Relaxed point defects in Al7Te8Sb2 (P1)

Each is one defect in a periodic cell, named by the atoms that it adds and removes. Nearby atoms may have rearranged, and its site needn't be the most stable one. Unless it was free, the lattice is the bulk crystal's, which may come from another functional.

One interstitial Te atom (Al28Sb8Te33, charge -2), relaxed in r2SCAN+rVV10:
69
Lattice="0.0763 10.3131 10.2483 10.2985 -10.296 0.0413 10.3619 0.0866 -10.3119" pbc="T T T"
Al 18.346 -6.654 -8.549
Te 9.879 2.205 -7.36
Te 17.513 -4.885 -6.901
Te 13.974 -6.827 -6.748
Al 12.217 -2.312 -6.737
Sb 15.861 -1.434 -6.064
Te 9.777 -1.555 -5.838
Sb 13.961 -3.275 -4.995
Te 12.429 1.032 -4.352
Te 11.148 4.847 -4.227
Te 10.747 -5.66 -4.134
Al 9.82 -3.276 -3.824
Al 20.133 -3.261 -3.833
Al 16.809 -0.344 -3.828
Al 13.193 -1.333 -3.381
Al 6.418 -0.766 -3.392
Te 7.247 -3.29 -3.208
Te 17.625 -3.197 -3.236
Sb 15.497 -6.472 -2.934
Te 8.446 0.83 -2.715
Al 14.042 1.896 -2.417
Al 13.878 -8.498 -2.29
Te 11.238 -2.339 -1.799
Te 15.085 -0.464 -1.729
Te 4.54 -0.581 -1.522
Al 7.016 2.679 -1.433
Sb 14.8 -4.663 -0.799
Al 17.38 -3.974 -0.761
Al 9.629 -0.505 -0.702
Te 8.847 -5.841 -0.568
Al 6.973 -3.95 -0.631
Al 19.991 -0.533 -0.572
Te 8.9 4.387 -0.599
Te 12.446 2.805 -0.485
Te 12.267 -7.617 -0.406
Te 7.753 -1.793 0.738
Te 7.785 8.415 0.708
Al 11.089 0.956 0.821
Al 4.15 3.583 0.834
Te 16.605 1.88 0.927
Al 14.601 3.653 0.867
Al 0.743 0.771 0.972
Te 6.188 1.816 0.962
Te 11.261 -4.154 1.828
Al 8.007 3.583 1.777
Te 11.391 6.092 1.814
Te 13.066 -0.454 1.896
Te 2.785 -0.486 2.019
Al 8.886 -3.241 2.64
Al 9.007 7.022 2.58
Te 9.929 2.145 2.904
Te 3.582 3.546 3.387
Te 7.219 5.39 3.41
Al 12.153 -2.306 3.554
Al 1.062 4.194 3.582
Al 11.47 4.195 3.66
Al 13.967 0.868 4.049
Al 4.117 0.805 4.171
Sb 5.704 9.487 4.329
Te 9.752 -1.551 4.495
Te 6.349 1.892 5.136
Sb 3.885 7.34 5.123
Te 12.236 0.973 6.081
Al 2.784 8.901 6.969
Sb 5.194 3.951 7.411
Te 8.574 0.765 7.756
Te 0.897 7.827 8.509
Al 7.078 2.696 8.82
Sb 4.491 5.741 9.708

One interstitial Te atom (Al28Sb8Te33, charge -4), relaxed in r2SCAN+rVV10:
69
Lattice="0.0763 10.3131 10.2483 10.2985 -10.296 0.0413 10.3619 0.0866 -10.3119" pbc="T T T"
Al 18.339 -6.709 -8.565
Te 9.884 2.171 -7.353
Te 17.518 -4.935 -6.909
Al 12.158 -2.278 -6.786
Te 13.995 -6.815 -6.75
Sb 15.82 -1.442 -6.106
Te 9.712 -1.538 -5.889
Sb 13.901 -3.282 -5.056
Te 12.411 1.042 -4.382
Te 11.055 4.797 -4.254
Te 10.774 -5.63 -4.169
Al 9.763 -3.272 -3.884
Al 20.078 -3.275 -3.879
Al 16.792 -0.369 -3.882
Al 6.378 -0.696 -3.451
Al 13.14 -1.337 -3.432
Te 7.198 -3.255 -3.258
Te 17.563 -3.202 -3.272
Sb 15.471 -6.518 -3.022
Te 8.431 0.847 -2.753
Al 14.002 1.889 -2.421
Al 13.855 -8.527 -2.348
Te 11.184 -2.337 -1.854
Te 15.037 -0.49 -1.783
Te 4.492 -0.613 -1.566
Al 6.978 2.677 -1.48
Sb 14.768 -4.671 -0.83
Al 17.333 -3.995 -0.805
Al 6.936 -3.969 -0.683
Al 9.604 -0.494 -0.723
Te 8.883 4.376 -0.657
Te 8.818 -5.875 -0.59
Al 19.972 -0.546 -0.595
Te 12.419 2.753 -0.463
Te 12.23 -7.656 -0.448
Te 7.724 -1.794 0.68
Te 7.751 8.4 0.65
Al 11.024 0.901 0.831
Al 4.108 3.57 0.796
Te 6.165 1.805 0.929
Te 16.6 1.836 0.917
Al 14.603 3.609 0.863
Al 0.707 0.741 0.952
Al 8.005 3.538 1.709
Te 11.213 -4.189 1.784
Te 11.351 6.145 1.756
Te 13.033 -0.488 1.869
Te 2.765 -0.464 2.003
Al 8.972 7.022 2.535
Al 8.842 -3.259 2.579
Te 9.87 2.101 2.904
Te 7.178 5.362 3.315
Te 3.574 3.556 3.366
Al 12.11 -2.341 3.519
Al 1.051 4.179 3.559
Al 11.452 4.185 3.588
Al 13.949 0.878 4.012
Al 4.133 0.824 4.156
Sb 5.689 9.534 4.291
Te 9.699 -1.565 4.44
Te 6.347 1.9 5.126
Sb 3.837 7.312 5.056
Te 12.188 0.975 6.037
Al 2.751 8.888 6.893
Sb 5.185 3.928 7.404
Te 8.548 0.739 7.729
Te 0.865 7.826 8.453
Al 7.058 2.662 8.811
Sb 4.456 5.693 9.704

One interstitial Te atom (Al28Sb8Te33, charge +3, atomic moments summing to 0.5 μB), loosely relaxed in r2SCAN+rVV10:
69
Lattice="0.0763 10.3131 10.2483 10.2985 -10.296 0.0413 10.3619 0.0866 -10.3119" pbc="T T T"
Al 18.34 -6.712 -8.621
Te 9.913 2.193 -7.383
Te 13.977 -6.715 -6.789
Te 17.784 -5.009 -6.731
Al 12.074 -2.308 -6.714
Sb 16.13 -2.381 -5.968
Te 9.71 -1.416 -5.842
Sb 13.615 -3.36 -4.814
Te 11.195 -5.281 -4.156
Te 12.187 1.028 -4.184
Te 10.975 4.872 -4.242
Al 9.734 -3.116 -3.802
Te 17.417 -2.993 -3.479
Al 6.339 -0.75 -3.419
Te 7.172 -3.322 -3.335
Al 13.012 -1.317 -3.187
Al 16.893 -0.395 -3.15
Sb 15.402 -6.363 -2.904
Te 8.368 0.843 -2.702
Al 13.832 -8.461 -2.318
Al 13.866 1.91 -2.269
Te 11.06 -2.291 -1.676
Te 4.458 -0.563 -1.548
Te 14.873 -0.478 -1.482
Al 6.969 2.757 -1.506
Al 6.895 -3.964 -0.769
Sb 14.69 -4.606 -0.727
Te 8.803 4.549 -0.723
Te 8.806 -5.802 -0.602
Al 20.094 -0.544 -0.6
Al 9.422 -0.416 -0.588
Te 12.239 -7.627 -0.384
Te 12.253 2.878 -0.431
Al 6.83 6.114 0.215
Te 18.054 -1.699 0.695
Te 7.578 -1.889 0.778
Al 4.098 3.575 0.836
Al 14.507 3.67 0.819
Al 10.95 1.003 0.933
Te 6.174 1.848 0.9
Te 16.527 1.903 0.944
Al 0.842 0.738 1.003
Al 8.051 3.569 1.629
Te 11.331 6.214 1.724
Te 11.359 -4.19 1.766
Te 13.014 -0.341 1.877
Te 2.939 -0.544 2.157
Al 8.999 -3.277 2.534
Al 8.991 7.227 2.518
Te 9.84 2.287 3.041
Te 7.002 5.573 2.967
Al 12.195 -2.275 3.46
Te 3.637 3.63 3.482
Al 1.036 4.229 3.595
Al 11.5 4.3 3.558
Al 13.938 0.95 4.039
Al 3.555 1.085 4.16
Te 9.769 -1.466 4.327
Sb 5.666 9.548 4.293
Te 6.085 0.508 4.74
Sb 3.863 7.398 5.089
Te 12.185 1.059 6.048
Al 9.718 -3.24 6.268
Al 2.719 8.959 6.902
Sb 5.137 3.802 7.328
Te 8.636 0.914 7.798
Te 0.8 7.802 8.37
Al 7.017 2.745 8.879
Sb 4.417 5.641 9.433

One interstitial Te atom (Al28Sb8Te33, charge +1, atomic moments summing to 0.4 μB), loosely relaxed in r2SCAN+rVV10:
69
Lattice="0.0763 10.3131 10.2483 10.2985 -10.296 0.0413 10.3619 0.0866 -10.3119" pbc="T T T"
Al 18.324 -6.677 -8.564
Te 9.899 2.242 -7.324
Te 17.625 -4.947 -6.785
Te 13.921 -6.731 -6.741
Al 12.089 -2.329 -6.658
Sb 15.836 -2.169 -6.583
Te 9.686 -1.493 -5.839
Sb 13.82 -3.296 -4.891
Te 10.701 -5.604 -4.153
Te 12.204 1.062 -4.177
Te 11.031 4.885 -4.2
Al 9.713 -3.249 -3.85
Al 6.356 -0.722 -3.385
Te 7.151 -3.273 -3.255
Te 17.538 -3.101 -3.326
Al 13.076 -1.318 -3.296
Al 16.89 -0.532 -3.206
Sb 15.425 -6.41 -2.928
Te 8.397 0.858 -2.714
Al 13.829 -8.449 -2.28
Al 13.918 1.912 -2.283
Te 11.128 -2.355 -1.792
Te 4.483 -0.534 -1.505
Te 14.884 -0.49 -1.511
Al 6.99 2.747 -1.481
Sb 14.732 -4.598 -0.792
Al 6.93 -3.95 -0.705
Al 17.294 -3.875 -0.749
Al 9.559 -0.468 -0.69
Te 8.849 4.519 -0.697
Te 8.808 -5.828 -0.566
Al 20.042 -0.502 -0.552
Te 12.321 2.853 -0.428
Te 12.274 -7.553 -0.344
Te 7.703 -1.837 0.732
Te 18.059 -1.778 0.717
Al 4.183 3.632 0.845
Al 10.984 0.974 0.883
Te 6.19 1.874 0.928
Al 14.52 3.662 0.887
Al 0.777 0.839 1.006
Te 16.54 1.891 0.982
Al 7.985 3.69 1.685
Te 11.307 -4.144 1.812
Te 11.335 6.161 1.808
Te 13.016 -0.363 1.916
Te 2.821 -0.488 2.144
Al 8.932 -3.255 2.608
Al 8.935 7.087 2.562
Te 9.811 2.223 2.922
Te 7.113 5.455 3.319
Al 12.162 -2.256 3.529
Te 3.647 3.663 3.485
Al 11.4 4.238 3.641
Al 1.048 4.265 3.624
Al 13.924 0.953 4.072
Al 3.542 1.11 4.144
Sb 5.666 9.566 4.328
Te 9.737 -1.487 4.428
Te 6.062 0.472 4.71
Sb 3.866 7.412 5.121
Te 12.178 1.048 6.093
Al 9.771 -3.237 6.413
Al 2.753 8.976 6.95
Sb 5.167 3.842 7.37
Te 8.577 0.872 7.787
Te 0.861 7.86 8.477
Al 7.017 2.726 8.905
Sb 4.451 5.644 9.519

One interstitial Te atom (Al28Sb8Te33, charge -1, atomic moments summing to 0.5 μB), relaxed in r2SCAN+rVV10:
69
Lattice="0.0763 10.3131 10.2483 10.2985 -10.296 0.0413 10.3619 0.0866 -10.3119" pbc="T T T"
Al 18.328 -6.642 -8.547
Te 9.869 2.217 -7.353
Te 17.511 -4.853 -6.9
Te 13.982 -6.805 -6.761
Al 12.193 -2.298 -6.742
Sb 15.941 -1.304 -6.08
Te 9.763 -1.53 -5.851
Sb 14.022 -3.162 -5.025
Te 12.364 1.027 -4.317
Te 11.138 4.843 -4.223
Te 10.901 -5.586 -4.132
Al 9.817 -3.265 -3.85
Al 20.165 -3.242 -3.85
Al 16.87 -0.518 -3.659
Al 6.424 -0.774 -3.405
Al 13.149 -1.329 -3.339
Te 7.251 -3.309 -3.23
Te 17.636 -3.213 -3.241
Sb 15.493 -6.466 -2.936
Te 8.445 0.83 -2.724
Al 14.029 1.856 -2.406
Al 13.882 -8.501 -2.302
Te 11.21 -2.353 -1.792
Te 15.042 -0.507 -1.67
Te 4.551 -0.579 -1.531
Al 7.021 2.682 -1.444
Sb 14.791 -4.655 -0.804
Al 6.997 -3.966 -0.657
Al 17.37 -3.972 -0.741
Al 9.622 -0.489 -0.7
Te 8.849 -5.874 -0.579
Al 20.014 -0.556 -0.556
Te 8.902 4.401 -0.613
Te 12.437 2.799 -0.487
Te 12.27 -7.606 -0.42
Te 7.757 -1.814 0.723
Te 7.781 8.419 0.712
Al 11.08 0.96 0.837
Al 4.158 3.578 0.813
Al 14.598 3.638 0.858
Al 0.732 0.805 0.967
Te 6.192 1.815 0.958
Te 16.602 1.864 0.957
Te 11.283 -4.161 1.821
Al 8.015 3.585 1.759
Te 11.391 6.112 1.801
Te 13.069 -0.437 1.896
Te 2.775 -0.477 2.007
Al 8.914 -3.241 2.628
Al 8.998 7.018 2.588
Te 9.923 2.158 2.924
Te 3.582 3.552 3.382
Te 7.219 5.367 3.416
Al 12.172 -2.301 3.541
Al 1.048 4.203 3.588
Al 11.478 4.208 3.639
Al 13.979 0.883 4.047
Al 3.936 0.889 4.106
Sb 5.712 9.488 4.315
Te 9.767 -1.539 4.482
Sb 3.896 7.345 5.113
Te 6.213 1.743 5.215
Te 12.236 0.982 6.069
Al 2.797 8.913 6.953
Sb 5.192 3.888 7.42
Te 8.583 0.74 7.771
Te 0.917 7.826 8.5
Al 7.074 2.654 8.856
Sb 4.512 5.719 9.664

Al in place of one Sb atom (Al29Sb7Te32, charge +2), loosely relaxed in r2SCAN+rVV10:
68
Lattice="0.0763 10.3131 10.2483 10.2985 -10.296 0.0413 10.3619 0.0866 -10.3119" pbc="T T T"
Al 18.301 -6.64 -8.59
Te 9.808 2.127 -7.415
Te 14.011 -6.476 -6.817
Te 17.585 -4.915 -6.836
Al 12.154 -2.303 -6.781
Te 9.745 -1.537 -5.872
Sb 14.143 -2.912 -5.125
Te 11.297 5.126 -4.389
Te 11.02 -5.524 -4.175
Te 12.161 1.033 -4.2
Al 9.738 -3.303 -3.898
Al 19.864 -3.208 -3.879
Te 7.138 -3.35 -3.382
Al 6.485 -0.771 -3.383
Al 16.694 -0.738 -3.38
Al 13.017 -1.353 -3.297
Te 17.385 -3.339 -3.237
Sb 15.468 -6.533 -2.915
Te 8.489 0.759 -2.571
Al 13.865 -8.556 -2.277
Al 13.909 1.8 -2.319
Te 11.127 -2.484 -1.788
Te 4.456 -0.732 -1.635
Te 14.835 -0.575 -1.495
Al 7.011 2.641 -1.421
Sb 14.726 -4.742 -0.763
Al 6.933 -4.027 -0.804
Al 19.857 -0.494 -0.687
Te 8.887 4.407 -0.669
Al 6.986 6.268 -0.697
Te 8.827 -5.89 -0.632
Al 9.626 -0.635 -0.569
Te 12.254 -7.629 -0.417
Te 12.353 2.665 -0.365
Te 7.673 -1.947 0.718
Te 18.014 -1.851 0.704
Al 14.557 3.642 0.794
Al 0.661 0.775 0.865
Te 16.57 1.887 0.898
Al 4.177 3.477 0.853
Al 11.069 0.791 1.04
Te 6.205 1.734 0.974
Al 8.017 3.57 1.699
Te 11.345 6.157 1.727
Te 11.444 -4.133 1.934
Te 2.698 -0.504 1.93
Te 13.256 -0.387 2.098
Al 8.964 7.052 2.538
Al 8.93 -3.317 2.582
Te 9.885 2.184 2.986
Te 7.158 5.383 3.302
Te 3.654 3.453 3.489
Al 1.07 4.017 3.46
Al 11.435 4.277 3.578
Al 14.216 1.296 3.986
Al 3.567 0.817 4.106
Sb 6.026 9.98 4.312
Al 11.812 -3.086 4.379
Sb 5.606 -0.868 4.39
Te 9.658 -1.533 4.465
Al 13.958 -1.463 4.451
Te 12.273 1.044 5.937
Al 2.571 8.992 6.954
Sb 5.144 3.743 7.3
Te 8.403 0.744 7.578
Te 0.759 7.795 8.402
Al 7.026 2.661 8.809
Sb 4.438 5.585 9.398

Al in place of one Sb atom (Al29Sb7Te32, charge +4), loosely relaxed in r2SCAN+rVV10:
68
Lattice="0.0763 10.3131 10.2483 10.2985 -10.296 0.0413 10.3619 0.0866 -10.3119" pbc="T T T"
Al 18.319 -6.564 -8.556
Te 9.852 2.299 -7.302
Te 17.548 -4.82 -6.845
Al 12.184 -2.232 -6.809
Te 13.977 -6.592 -6.739
Te 9.746 -1.515 -5.895
Sb 14.194 -2.882 -5.187
Te 10.789 -5.661 -4.188
Te 12.19 1.066 -4.213
Al 9.751 -3.309 -3.96
Te 7.132 -3.369 -3.428
Al 13.066 -1.331 -3.357
Al 16.751 -0.722 -3.406
Te 17.547 -3.311 -3.319
Al 6.36 -0.871 -3.315
Sb 15.501 -6.45 -2.956
Te 8.405 0.742 -2.759
Al 13.959 1.81 -2.355
Al 13.936 -8.429 -2.174
Te 11.176 -2.53 -1.878
Te 10.974 7.936 -1.668
Te 14.87 -0.569 -1.529
Al 7.045 2.672 -1.497
Te 4.522 -0.599 -1.418
Sb 14.803 -4.664 -0.799
Al 6.936 -3.978 -0.803
Te 8.966 4.419 -0.757
Al 17.364 -3.965 -0.746
Al 9.631 -0.698 -0.748
Te 8.81 -5.852 -0.637
Al 19.779 -0.346 -0.556
Te 12.267 -7.519 -0.389
Te 12.419 2.703 -0.394
Te 7.699 -1.873 0.668
Te 17.948 -1.836 0.762
Al 11.175 0.756 0.826
Al 4.245 3.558 0.827
Al 14.582 3.686 0.845
Te 6.289 1.778 0.934
Al 0.639 0.926 0.951
Te 16.591 1.929 0.972
Al 8.016 3.668 1.564
Te 11.397 6.216 1.68
Te 11.367 -4.14 1.765
Te 2.689 -0.421 1.908
Te 13.476 -0.51 2.264
Al 9.008 7.073 2.506
Al 8.926 -3.271 2.551
Te 10.062 2.122 2.943
Te 7.342 5.293 3.376
Te 3.76 3.484 3.455
Al 1.2 4.161 3.462
Al 12.128 -2.414 3.624
Al 12.618 1.572 3.626
Al 11.451 4.458 3.593
Al 3.594 0.86 4.089
Te 9.757 -1.478 4.383
Sb 5.64 -0.817 4.362
Al 14.542 -0.665 5.134
Sb 3.485 6.707 5.437
Te 1.075 5.093 5.995
Te 12.423 0.78 6.169
Al 9.707 -3.141 6.429
Sb 5.18 3.772 7.319
Al 2.773 8.477 7.399
Te 8.423 0.787 7.603
Al 7.03 2.675 8.852
Sb 4.443 5.625 9.413

Al in place of one Sb atom (Al29Sb7Te32, charge -2), relaxed in r2SCAN+rVV10:
68
Lattice="0.0763 10.3131 10.2483 10.2985 -10.296 0.0413 10.3619 0.0866 -10.3119" pbc="T T T"
Al 18.262 -6.652 -8.591
Te 9.839 2.231 -7.358
Te 17.5 -4.878 -6.886
Te 13.94 -6.794 -6.796
Al 12.136 -2.278 -6.753
Te 9.719 -1.518 -5.86
Sb 14.13 -2.89 -5.11
Te 12.201 1.066 -4.179
Te 11.114 4.87 -4.189
Te 11.003 -5.494 -4.141
Al 9.746 -3.263 -3.858
Al 20.126 -3.216 -3.879
Al 6.382 -0.8 -3.392
Al 16.745 -0.705 -3.369
Te 7.182 -3.351 -3.279
Te 17.567 -3.278 -3.282
Al 13.057 -1.271 -3.291
Sb 15.44 -6.48 -2.907
Te 8.399 0.798 -2.685
Al 14.193 2.092 -2.4
Al 13.848 -8.526 -2.27
Te 11.132 -2.383 -1.785
Te 4.504 -0.611 -1.51
Te 14.867 -0.532 -1.529
Al 6.99 2.674 -1.438
Sb 14.762 -4.673 -0.758
Al 6.894 -4.08 -0.715
Al 17.329 -3.956 -0.732
Al 19.874 -0.419 -0.736
Te 8.776 -5.924 -0.607
Al 9.547 -0.536 -0.64
Te 8.875 4.418 -0.649
Te 12.353 2.734 -0.478
Te 12.265 -7.57 -0.391
Te 7.69 -1.914 0.711
Te 18.067 -1.835 0.7
Al 14.554 3.597 0.762
Al 0.602 0.865 0.893
Al 10.99 0.951 0.885
Al 4.163 3.544 0.874
Te 6.198 1.795 0.977
Te 16.559 1.859 0.967
Al 7.994 3.62 1.727
Te 11.317 -4.229 1.847
Te 11.365 6.124 1.797
Te 2.638 -0.468 1.945
Te 12.99 -0.438 1.945
Al 8.908 -3.315 2.585
Al 8.975 7.053 2.551
Te 9.83 2.19 2.979
Te 7.15 5.42 3.342
Te 3.668 3.473 3.499
Al 12.149 -2.338 3.564
Al 1.084 4.156 3.641
Al 11.46 4.212 3.631
Al 3.541 0.842 4.125
Al 13.927 0.919 4.056
Sb 5.656 9.517 4.33
Te 9.728 -1.565 4.435
Sb 5.59 -0.845 4.402
Sb 3.875 7.333 5.144
Te 12.193 0.982 6.107
Al 2.751 8.9 6.966
Al 5.063 4.15 7.107
Te 8.345 0.838 7.616
Te 0.824 7.874 8.493
Al 6.643 2.84 8.653
Sb 4.426 5.592 9.468

Al in place of one Sb atom (Al29Sb7Te32, charge +1, atomic moments summing to 0.4 μB), loosely relaxed in r2SCAN+rVV10:
68
Lattice="0.0763 10.3131 10.2483 10.2985 -10.296 0.0413 10.3619 0.0866 -10.3119" pbc="T T T"
Al 18.273 -6.651 -8.605
Te 9.759 2.111 -7.396
Te 17.542 -4.922 -6.86
Te 13.983 -6.564 -6.792
Al 12.14 -2.296 -6.768
Te 9.73 -1.51 -5.876
Sb 14.14 -2.91 -5.124
Te 10.993 -5.487 -4.168
Te 12.162 1.04 -4.2
Al 9.712 -3.274 -3.905
Al 19.981 -3.159 -3.866
Al 16.71 -0.751 -3.385
Al 6.436 -0.742 -3.362
Te 7.122 -3.32 -3.349
Te 17.473 -3.337 -3.269
Al 13.008 -1.349 -3.3
Sb 15.473 -6.496 -2.897
Te 8.476 0.775 -2.579
Al 13.845 -8.499 -2.262
Al 13.897 1.81 -2.31
Te 11.101 -2.459 -1.794
Te 4.461 -0.636 -1.582
Te 14.833 -0.575 -1.506
Al 7.013 2.661 -1.413
Sb 14.75 -4.698 -0.75
Al 6.92 -4.03 -0.784
Te 8.801 -5.912 -0.659
Al 17.31 -3.993 -0.69
Al 19.906 -0.488 -0.715
Te 8.89 4.428 -0.662
Al 9.617 -0.599 -0.561
Te 12.262 -7.579 -0.378
Te 12.332 2.664 -0.366
Te 7.671 -1.94 0.712
Te 18.05 -1.834 0.69
Al 14.53 3.62 0.823
Al 0.655 0.81 0.868
Te 16.546 1.867 0.895
Al 4.19 3.514 0.862
Te 6.212 1.769 0.989
Al 11.084 0.781 1.063
Al 8.024 3.593 1.71
Te 11.349 6.156 1.745
Te 11.335 -4.263 1.807
Te 2.678 -0.499 1.937
Te 13.21 -0.435 2.154
Al 8.966 7.062 2.541
Al 8.921 -3.342 2.57
Te 9.869 2.187 2.994
Te 7.158 5.4 3.316
Al 1.052 3.982 3.432
Te 3.66 3.462 3.488
Al 11.436 4.265 3.594
Al 3.558 0.83 4.1
Al 14.056 1.177 4.082
Al 11.97 -3.254 4.227
Sb 5.965 9.976 4.328
Al 14.07 -1.804 4.447
Te 9.818 -1.609 4.4
Sb 5.596 -0.852 4.392
Te 0.978 5.04 5.872
Te 12.199 1.162 6.048
Al 2.687 9.063 6.846
Sb 5.12 3.759 7.305
Te 8.394 0.749 7.568
Te 0.857 7.873 8.399
Al 6.996 2.649 8.806
Sb 4.427 5.58 9.438

Al in place of one Sb atom (Al29Sb7Te32, charge +3, atomic moments summing to 0.4 μB), loosely relaxed in r2SCAN+rVV10:
68
Lattice="0.0763 10.3131 10.2483 10.2985 -10.296 0.0413 10.3619 0.0866 -10.3119" pbc="T T T"
Al 18.312 -6.573 -8.579
Te 9.845 2.267 -7.365
Te 17.506 -4.834 -6.88
Te 13.983 -6.594 -6.753
Al 12.179 -2.223 -6.804
Te 9.744 -1.502 -5.89
Sb 14.181 -2.886 -5.182
Te 11.233 4.992 -4.262
Te 10.812 -5.636 -4.198
Te 12.192 1.051 -4.221
Al 9.761 -3.292 -3.945
Te 7.159 -3.299 -3.416
Al 6.434 -0.76 -3.368
Al 16.748 -0.718 -3.412
Te 17.52 -3.296 -3.303
Al 13.063 -1.334 -3.35
Sb 15.512 -6.46 -2.931
Te 8.477 0.79 -2.687
Al 13.957 1.831 -2.37
Al 13.969 -8.458 -2.152
Te 11.182 -2.516 -1.855
Te 10.976 7.906 -1.727
Te 4.551 -0.626 -1.458
Te 14.868 -0.552 -1.539
Al 7.061 2.69 -1.458
Sb 14.805 -4.675 -0.773
Al 6.939 -3.956 -0.819
Te 8.803 -5.845 -0.653
Al 17.357 -3.95 -0.731
Al 9.658 -0.678 -0.699
Te 8.959 4.442 -0.7
Al 19.801 -0.39 -0.603
Te 12.27 -7.521 -0.402
Te 12.413 2.727 -0.417
Te 7.705 -1.87 0.678
Te 17.948 -1.817 0.769
Al 11.225 0.753 0.84
Al 14.579 3.699 0.825
Al 0.637 0.905 0.902
Te 16.574 1.933 0.946
Al 4.22 3.554 0.858
Te 6.282 1.791 0.965
Al 8.019 3.664 1.613
Te 11.392 6.225 1.694
Te 11.326 -4.166 1.798
Te 2.684 -0.423 1.904
Te 13.396 -0.54 2.208
Al 9 7.084 2.513
Al 8.903 -3.273 2.572
Te 10.078 2.115 2.952
Te 7.34 5.311 3.407
Te 3.711 3.486 3.477
Al 1.134 4.162 3.533
Al 12.664 1.541 3.613
Al 11.452 4.441 3.585
Al 12.083 -2.417 3.663
Al 3.593 0.863 4.082
Te 9.704 -1.489 4.415
Sb 5.631 -0.829 4.358
Al 4.417 9.543 5.147
Sb 3.543 6.86 5.367
Te 12.527 0.768 6.14
Al 9.693 -3.246 6.394
Sb 5.176 3.794 7.298
Al 2.757 8.486 7.322
Te 8.422 0.789 7.59
Al 7.023 2.685 8.829
Sb 4.446 5.637 9.395

Al in place of one Te atom (Al29Sb8Te31, charge +1), loosely relaxed in r2SCAN+rVV10:
68
Lattice="0.0763 10.3131 10.2483 10.2985 -10.296 0.0413 10.3619 0.0866 -10.3119" pbc="T T T"
Al 18.396 -6.759 -8.563
Te 9.833 1.838 -7.589
Te 13.981 -6.738 -6.732
Al 12.159 -2.272 -6.715
Te 17.787 -5.04 -6.634
Te 9.747 -1.526 -5.797
Al 20.214 -5.141 -5.331
Sb 14.136 -2.894 -5.047
Te 12.189 1.106 -4.21
Te 11.065 -5.478 -4.083
Al 9.786 -3.268 -3.808
Al 6.38 -0.768 -3.391
Te 7.2 -3.326 -3.279
Al 16.693 -0.648 -3.329
Te 17.478 -3.17 -3.205
Al 13.007 -1.3 -3.246
Sb 15.473 -6.413 -2.886
Te 8.407 0.805 -2.658
Al 13.878 -8.458 -2.276
Al 13.903 1.881 -2.29
Te 11.117 -2.374 -1.69
Te 4.508 -0.562 -1.512
Te 14.823 -0.487 -1.463
Al 7.005 2.706 -1.426
Al 20.028 -0.614 -0.822
Sb 14.772 -4.638 -0.707
Al 6.951 -4.015 -0.739
Al 17.337 -3.921 -0.662
Te 8.892 4.466 -0.68
Te 8.834 -5.887 -0.564
Al 9.519 -0.507 -0.592
Te 12.309 -7.542 -0.368
Te 12.316 2.829 -0.412
Al 0.798 0.689 0.683
Te 7.847 8.516 0.663
Te 7.607 -1.91 0.764
Al 10.965 0.976 0.943
Al 4.217 3.557 0.893
Al 14.525 3.629 0.88
Te 6.242 1.814 0.992
Te 16.546 1.874 0.987
Al 8.026 3.67 1.709
Te 11.389 6.165 1.813
Te 2.758 -0.538 1.953
Te 12.985 -0.398 1.956
Te 11.251 -4.282 2.127
Al 8.996 7.091 2.577
Al 8.921 -3.156 2.668
Te 9.863 2.286 2.996
Te 7.142 5.468 3.304
Al 12.094 -2.225 3.63
Te 3.7 3.454 3.553
Al 1.092 3.603 3.678
Al 11.484 4.288 3.671
Al 3.612 0.817 4.106
Al 13.929 0.946 4.089
Sb 5.686 9.559 4.318
Te 9.659 -1.302 4.417
Sb 5.616 -0.867 4.447
Sb 3.884 7.408 5.099
Te 12.193 1.041 6.128
Al 9.637 -3.128 6.364
Al 2.786 8.953 6.936
Sb 5.179 3.8 7.391
Te 8.422 0.786 7.619
Te 0.902 7.685 8.35
Al 7.033 2.654 8.897
Sb 4.466 5.616 9.52

Al in place of one Te atom (Al29Sb8Te31, charge +3), relaxed in r2SCAN+rVV10:
68
Lattice="0.0763 10.3131 10.2483 10.2985 -10.296 0.0413 10.3619 0.0866 -10.3119" pbc="T T T"
Al 18.409 -6.726 -8.584
Te 9.87 2.224 -7.268
Te 17.427 -4.689 -7.248
Te 13.935 -6.718 -6.757
Al 12.061 -2.339 -6.702
Te 9.604 -1.599 -5.818
Sb 14.123 -2.95 -5.13
Te 12.163 1.044 -4.285
Te 10.475 -5.783 -4.237
Te 11.216 4.848 -4.137
Al 9.2 -3.527 -4.004
Al 20.23 -3.246 -3.792
Al 16.731 -0.764 -3.472
Te 17.63 -3.309 -3.354
Al 12.923 -1.385 -3.357
Al 6.23 -0.081 -3.361
Sb 15.473 -6.464 -2.926
Te 8.512 0.951 -2.679
Al 13.89 1.912 -2.486
Al 13.847 -8.457 -2.224
Te 10.88 -2.577 -2.023
Te 14.816 -0.464 -1.633
Te 4.589 -0.551 -1.397
Al 7.017 2.762 -1.387
Sb 14.727 -4.635 -0.811
Al 17.291 -3.923 -0.792
Al 9.672 -0.598 -0.773
Al 19.895 -0.425 -0.7
Te 8.847 -5.804 -0.605
Te 12.387 2.83 -0.516
Te 8.86 4.495 -0.547
Te 12.251 -7.538 -0.361
Al 6.887 -4.213 0.343
Te 17.988 -1.778 0.645
Te 7.808 -1.745 0.779
Al 11.137 0.85 0.783
Al 14.521 3.654 0.849
Al 0.598 0.889 0.914
Te 16.576 1.905 0.892
Al 4.176 3.595 0.859
Te 6.173 1.804 0.978
Al 8.015 3.515 1.771
Te 11.298 6.085 1.826
Te 11.435 -4.243 1.85
Te 2.555 -0.558 1.937
Te 13.18 -0.453 1.942
Al 8.935 7.137 2.47
Al 9.109 -3.153 2.596
Te 9.898 2.048 2.871
Te 6.984 5.505 3.182
Al 12.362 -2.402 3.534
Te 3.707 3.429 3.502
Al 11.375 4.142 3.614
Al 1.156 4.157 3.69
Al 3.571 0.781 4.016
Al 13.971 0.976 4.056
Sb 5.582 -0.934 4.313
Sb 5.839 9.695 4.37
Te 9.989 -1.591 4.528
Sb 4.144 7.526 5.262
Al 6.609 5.984 5.911
Te 12.269 0.97 6.112
Al 2.833 8.952 7.114
Te 8.414 0.767 7.525
Sb 5.296 3.946 7.455
Te 0.899 7.882 8.578
Al 7.165 2.682 8.848
Sb 4.52 5.73 9.571
